Relaxed crystal structures

CuFeO(AsO4) (Pnma), relaxed in r2SCAN+U:
{"group": "Pnma", "cell": {"a": 8.01, "b": 6.453, "c": 7.332}, "sites": [["Cu", "4b", 0, 0, 0.5], ["Fe", "4c", 0.1935, 0.25, 0.208], ["As", "4c", 0.8942, 0.25, 0.874], ["O", "4c", 0.7286, 0.25, 1.0133], ["O", "4c", 0.0807, 0.25, 0.9736], ["O", "8d", 0.8778, 0.0411, 0.7342], ["O", "4c", 0.4082, 0.25, 0.1148]]}

CuAlO(AsO4) (Pnma), relaxed in r2SCAN+U:
{"group": "Pnma", "cell": {"a": 7.752, "b": 6.261, "c": 7.274}, "sites": [["Cu", "4b", 0, 0, 0.5], ["Al", "4c", 0.185, 0.25, 0.2113], ["As", "4c", 0.8922, 0.25, 0.885], ["O", "4c", 0.7238, 0.25, 0.0287], ["O", "4c", 0.0846, 0.25, 0.9836], ["O", "8d", 0.8702, 0.0377, 0.7438], ["O", "4c", 0.4041, 0.25, 0.1267]]}

CuScO(AsO4) (Pnma), relaxed in r2SCAN+U:
{"group": "Pnma", "cell": {"a": 7.925, "b": 6.727, "c": 7.448}, "sites": [["Cu", "4b", 0, 0, 0.5], ["Sc", "4c", 0.1819, 0.25, 0.2183], ["As", "4c", 0.8954, 0.25, 0.8616], ["O", "4c", 0.7285, 0.25, 0.9981], ["O", "4c", 0.0789, 0.25, 0.9698], ["O", "8d", 0.8798, 0.0481, 0.7274], ["O", "4c", 0.4208, 0.25, 0.1257]]}

CuGaO(AsO4) (Pnma), relaxed in r2SCAN+U:
{"group": "Pnma", "cell": {"a": 7.897, "b": 6.351, "c": 7.346}, "sites": [["Cu", "4b", 0, 0, 0.5], ["Ga", "4c", 0.1891, 0.25, 0.2089], ["As", "4c", 0.8924, 0.25, 0.8799], ["O", "4c", 0.7247, 0.25, 1.0194], ["O", "4c", 0.083, 0.25, 0.9751], ["O", "8d", 0.8733, 0.0404, 0.738], ["O", "4c", 0.4095, 0.25, 0.1214]]}

CuGaVO5 (Pnma), relaxed in r2SCAN+U:
{"group": "Pnma", "cell": {"a": 8.021, "b": 6.448, "c": 7.349}, "sites": [["Cu", "4b", 0, 0, 0.5], ["Ga", "4c", 0.1949, 0.25, 0.2093], ["V", "4c", 0.894, 0.25, 0.8718], ["O", "4c", 0.7365, 0.25, 0.0219], ["O", "4c", 0.0755, 0.25, 0.9827], ["O", "8d", 0.8778, 0.0297, 0.7358], ["O", "4c", 0.4066, 0.25, 0.1099]]}

CuGaVO5 (Pnma), relaxed in r2SCANh:
{"group": "Pnma", "cell": {"a": 8.032, "b": 6.411, "c": 7.318}, "sites": [["Cu", "4b", 0, 0, 0.5], ["Ga", "4c", 0.1963, 0.25, 0.2082], ["V", "4c", 0.8947, 0.25, 0.872], ["O", "4c", 0.7389, 0.25, 0.0224], ["O", "4c", 0.0753, 0.25, 0.9818], ["O", "8d", 0.8787, 0.0291, 0.7362], ["O", "4c", 0.4062, 0.25, 0.1076]]}
